Relaxed point defects in Na24K5 (P-3m1)

Each is one defect in a periodic cell, named by the atoms that it adds and removes. Nearby atoms may have rearranged, and its site needn't be the most stable one. Unless it was free, the lattice is the bulk crystal's, which may come from another functional.

Cu in place of one K atom (CuK29Na144), relaxed in r2SCAN:
174
Lattice="-10.7007 -6.178 0 10.7007 -6.178 0 0 0 58.0509" pbc="T T T"
Na -10.349 -6.016 0.061
Na -3.224 -6.009 0.069
Na 3.911 -6.015 0.063
K -6.773 -8.064 0.83
K -3.21 -1.891 0.832
K 0.364 -8.063 0.877
Na 5.682 -4.994 3.208
Na -1.42 -11.135 3.277
Na -3.191 -8.065 3.298
Na -8.578 -5.002 3.28
Na -1.459 -4.981 3.265
Na 2.123 -4.977 3.346
Na 0.383 -1.905 3.31
Na 3.917 -8.089 3.352
Na -4.995 -4.943 3.36
Na -6.657 -8.074 4.953
Na 7.56 -7.967 4.969
Na 0.367 -8.047 5.113
Na -3.429 -10.248 6.382
Na -10.502 -6.118 6.504
Na 3.8 -6.1 6.488
Na 0.04 -4.067 6.481
Na -3.349 -6.057 6.553
Na -7.083 -4.152 6.553
Na 3.114 -2.131 8.236
Na -3.901 -2.449 8.257
Na -0.308 -8.506 8.551
Na -4.017 -8.378 9.41
Na 8.617 -5.502 9.413
Na 1.61 -5.284 9.56
Na 3.165 -8.351 9.702
Na 5.161 -5.32 9.729
Na -0.356 -2.309 9.699
Na -5.609 -5.295 9.763
Na 1.449 -11.437 9.915
Na -1.81 -5.665 10.036
Cu 0.676 -7.484 11.177
K 6.769 -8.138 12.31
K 3.51 -2.419 12.3
K -1.731 -9.271 12.685
Na 2.993 -6.464 12.78
Na -0.207 -0.599 12.926
Na -4.144 -6.089 12.975
K 2.82 -10.271 13.486
K -0.34 -4.747 13.487
Na 4.92 -7.421 16.048
Na -5.722 -7.351 16.099
Na 1.365 -7.425 16.124
Na -3.957 -4.264 16.119
Na 3.141 -4.34 16.07
Na 1.439 -1.254 16.108
Na -2.116 -1.235 16.077
Na -0.368 -10.535 16.343
Na -2.194 -7.377 16.32
Na 6.679 -4.355 17.241
Na 3.207 -10.502 17.61
Na -0.392 -4.284 17.608
Na 6.861 -8.32 19.304
Na 3.307 -6.308 19.322
Na 3.332 -2.213 19.313
Na -0.203 -8.322 19.395
Na -3.884 -6.229 19.387
Na -0.223 -0.227 19.388
Na 7.005 -4.172 20.748
Na 3.409 -10.357 20.997
Na -0.144 -4.197 20.996
Na -0.165 -10.382 22.565
Na -5.529 -7.292 22.572
Na -1.959 -7.276 22.572
Na 1.614 -7.285 22.608
Na 5.185 -7.267 22.552
Na 8.736 -7.289 22.571
Na -3.733 -4.188 22.581
Na 3.415 -4.2 22.554
Na 1.621 -1.108 22.588
K 6.977 -4.189 24.976
K 3.412 -10.366 25.057
K -0.156 -4.187 25.057
Na -0.161 -8.31 25.788
Na 6.974 -8.301 25.786
Na 3.415 -2.135 25.788
K -3.72 -6.25 26.605
K 3.417 -6.243 26.605
K 10.543 -6.243 26.605
Na -1.933 -9.332 28.986
Na 1.635 -9.33 28.997
Na 5.203 -9.333 28.996
Na -7.283 -6.242 28.995
Na -0.147 -6.243 28.997
Na 6.985 -6.24 28.983
Na -1.933 -3.154 28.995
Na 1.634 -3.152 28.997
Na 5.204 -3.155 28.984
K -3.708 -6.24 31.384
K 3.427 -6.237 31.384
K 10.558 -6.237 31.384
Na 3.428 -10.355 32.206
Na -0.138 -4.177 32.206
Na 6.995 -4.177 32.199
K -0.14 -8.296 32.933
K 6.994 -8.296 32.933
K 3.427 -2.118 32.933
Na 1.669 -11.371 35.42
Na -3.699 -8.284 35.424
Na 3.434 -8.284 35.425
Na -5.474 -5.209 35.424
Na -1.897 -5.193 35.42
Na 1.66 -5.209 35.424
Na 5.236 -5.193 35.419
Na 8.794 -5.208 35.423
Na -0.133 -2.106 35.425
Na -0.153 -8.303 36.991
Na 6.981 -8.303 36.991
Na 3.414 -2.125 36.991
Na -0.01 -12.347 38.663
Na 3.551 -10.292 38.678
Na -3.577 -6.17 38.663
Na 3.555 -6.171 38.663
Na -0.015 -4.116 38.677
Na 7.119 -4.114 38.676
Na -7.003 -8.157 40.366
Na 0.132 -8.157 40.366
Na 7.265 -8.158 40.366
Na -1.682 -11.253 41.919
Na 1.873 -11.269 41.924
Na -3.457 -8.176 41.918
Na 3.676 -8.177 41.92
Na -5.249 -5.075 41.92
Na -1.693 -5.091 41.924
Na 1.885 -5.076 41.921
Na 5.44 -5.091 41.924
Na 0.11 -1.998 41.918
K -7.018 -8.166 44.427
K 0.116 -8.167 44.427
K 7.25 -8.166 44.428
Na 0.116 -12.285 45.162
Na -3.451 -6.107 45.162
Na 3.68 -6.109 45.163
K -3.451 -10.226 45.889
K 3.682 -10.226 45.892
K 0.115 -4.048 45.891
Na 0.122 -10.216 48.399
Na -8.784 -7.141 48.393
Na -5.211 -7.125 48.392
Na -1.65 -7.141 48.396
Na 1.922 -7.125 48.397
Na 5.483 -7.141 48.394
Na 9.056 -7.125 48.392
Na -3.445 -4.038 48.398
Na 3.689 -4.039 48.397
Na -3.464 -10.232 49.948
Na 3.669 -10.231 49.955
Na 0.103 -4.054 49.953
Na -6.892 -8.116 51.643
Na 0.24 -8.113 51.646
Na -10.464 -6.06 51.643
Na -3.329 -6.061 51.644
Na 3.803 -6.062 51.644
Na -3.326 -1.935 51.644
Na -3.193 -10.122 53.325
Na -6.758 -3.943 53.335
Na 0.374 -3.945 53.331
Na 0.354 -10.136 54.893
Na -5.016 -7.051 54.892
Na 2.118 -7.053 54.902
Na -8.573 -7.036 54.885
Na -1.439 -7.036 54.898
Na 5.694 -7.035 54.889
Na -3.215 -3.958 54.887
Na 3.921 -3.959 54.885
Na -1.449 -0.875 54.891
K -3.205 -10.124 57.377
K 0.358 -3.952 57.391
K -6.779 -3.948 57.4

Cu in place of one Na atom (CuK30Na143), relaxed in r2SCAN:
174
Lattice="-10.7007 -6.178 0 10.7007 -6.178 0 0 0 58.0509" pbc="T T T"
K -6.426 -8.497 0.605
K 0.694 -8.49 0.625
K -2.898 -2.282 0.666
Na -2.902 -8.45 3.035
Na -1.156 -11.531 3.096
Na 4.225 -8.458 3.147
Na -8.269 -5.395 3.145
Na -4.712 -5.368 3.065
Na -1.143 -5.392 3.052
Na 2.408 -5.361 3.096
Na 5.996 -5.391 3.122
Na 0.67 -2.277 3.126
Na -6.412 -8.485 4.679
Na 0.676 -8.473 4.688
Na -2.857 -2.323 4.704
Na -3.117 -10.427 6.343
Na -3.131 -6.32 6.325
Na 0.43 -4.288 6.346
Na -10.287 -6.306 6.361
Na 3.986 -6.302 6.362
Na -6.686 -4.274 6.367
Na -6.979 -8.278 8.031
Na 0.176 -8.283 8.046
Na -3.409 -2.09 8.048
Na -1.554 -11.395 9.618
Na -3.368 -8.301 9.585
Na 3.767 -8.304 9.604
Na -8.696 -5.193 9.612
Na -5.118 -5.222 9.615
Na -1.567 -5.191 9.595
Na 2.012 -5.22 9.619
Na 5.569 -5.184 9.608
Na 0.195 -2.127 9.594
K -6.949 -8.287 12.11
K 0.183 -8.287 12.115
K -3.383 -2.11 12.116
Na -10.516 -6.228 12.85
Na -3.381 -6.228 12.846
Na 3.752 -6.229 12.851
K -3.385 -10.346 13.59
K -6.951 -4.168 13.592
K 0.183 -4.168 13.589
Na 0.17 -10.332 16.103
Na -5.191 -7.258 16.102
Na 1.942 -7.259 16.101
Na -8.771 -7.239 16.096
Na -1.637 -7.239 16.095
Na 5.496 -7.239 16.097
Na -3.397 -4.155 16.105
Na 3.736 -4.155 16.105
Na -1.624 -1.08 16.103
Na -3.373 -10.354 17.664
Na -6.941 -4.176 17.665
Na 0.194 -4.176 17.663
Na 0.02 -12.33 19.367
Na -7.122 -8.202 19.354
Na 0.012 -8.204 19.353
Na 7.145 -8.206 19.354
Na -3.549 -6.152 19.368
Na 3.585 -6.154 19.367
Na -3.727 -10.182 21.04
Na 3.408 -10.183 21.041
Na -0.161 -4.005 21.04
Na -0.136 -10.205 22.613
Na -9.03 -7.118 22.623
Na -5.475 -7.1 22.617
Na -1.897 -7.119 22.622
Na 1.659 -7.1 22.616
Na 5.237 -7.12 22.623
Na 8.793 -7.1 22.617
Na -3.703 -4.027 22.614
Na 3.431 -4.027 22.613
K -3.715 -10.192 25.111
K 3.419 -10.192 25.111
K -0.148 -4.014 25.111
Na -7.281 -8.133 25.847
Na -0.147 -8.134 25.847
Na 6.986 -8.135 25.847
K -0.153 -12.25 26.67
K -3.72 -6.072 26.67
K 3.414 -6.072 26.671
Na -5.516 -9.158 29.066
Na -1.949 -9.157 29.067
Na 1.617 -9.157 29.067
Na 5.184 -9.157 29.067
Na -7.301 -6.068 29.068
Na -0.166 -6.068 29.068
Na 6.967 -6.068 29.067
Na -1.949 -2.98 29.067
Na 1.617 -2.979 29.067
K -0.178 -12.243 31.465
K -3.745 -6.065 31.463
K 3.389 -6.066 31.467
Na -3.751 -10.182 32.288
Na 3.382 -10.178 32.29
Na -0.182 -4.002 32.29
K -7.316 -8.123 33.025
K -0.181 -8.123 33.023
K 6.952 -8.123 33.025
Na 1.564 -11.22 35.514
Na -3.764 -8.119 35.528
Na 3.37 -8.115 35.54
Na -5.577 -5.014 35.505
Na -1.999 -5.045 35.508
Na 1.562 -5.018 35.515
Na 5.132 -5.049 35.516
Na 8.692 -5.02 35.509
Na -0.189 -1.939 35.538
Na -7.287 -8.123 37.091
Na -0.172 -8.127 37.087
Na 6.981 -8.136 37.091
Na -3.988 -6.002 38.747
Na 3.131 -10.134 38.785
Na 3.133 -6.008 38.791
Na 10.28 -6.002 38.771
Na -0.4 -3.98 38.783
Na 6.715 -3.989 38.774
Na -0.654 -8.03 40.449
Na 6.439 -8.015 40.443
Na 2.873 -1.864 40.445
Na -4.211 -8.048 41.966
Na -5.972 -4.962 42
Na 8.302 -4.959 42.041
Na -2.398 -4.931 41.994
Na -0.65 -1.859 42.021
Na 1.157 -11.11 42.053
Na 2.918 -8.032 42.074
Na 1.168 -4.963 42.087
Na 4.717 -4.937 42.069
K -0.665 -8.029 44.514
K 6.472 -8.048 44.494
K 2.907 -1.841 44.498
Na -4.189 -5.996 45.155
Na 10.025 -5.965 45.301
Na 2.859 -5.957 45.432
K 6.451 -3.969 46.018
K 2.813 -10.029 46.086
K -0.621 -3.904 46.082
Na -5.941 -7.073 48.215
Na -4.131 -3.931 48.234
Na -2.238 -7.323 48.374
Na 4.793 -7.038 48.414
Na 1.203 -0.779 48.406
Na 8.36 -6.72 48.645
Na 2.737 -3.996 48.817
Na 1.23 -7.168 49.419
Na 3.248 -10.284 50.086
Na -0.952 -4.137 50.097
Na -0.397 -10.124 50.244
Na 6.254 -3.772 50.181
Na -4.067 -6.015 51.219
Na -7.175 -7.921 51.614
Na -3.73 -2.202 51.559
Na -0.022 -0.986 51.737
Na 3.833 -6.592 51.792
Cu 1.693 -8.681 52.025
Na -0.984 -7.512 52.623
Na 1.067 -4.375 52.91
Na 7.717 -4.926 52.997
Na -6.656 -4.17 53.265
Na 0.544 -10.532 54.081
Na -2.65 -4.501 54.324
Na -4.513 -7.561 54.463
Na 4.292 -4.36 54.664
Na 2.121 -7.491 54.757
Na 5.897 -7.586 54.93
Na -8.267 -7.385 54.903
Na -1.193 -1.375 54.965
K -2.827 -10.477 57.053
K 0.677 -4.358 57.124
K -6.427 -4.408 57.212
Na -2.855 -6.383 57.747
Na -10.03 -6.368 57.969
Na 4.217 -6.4 57.955
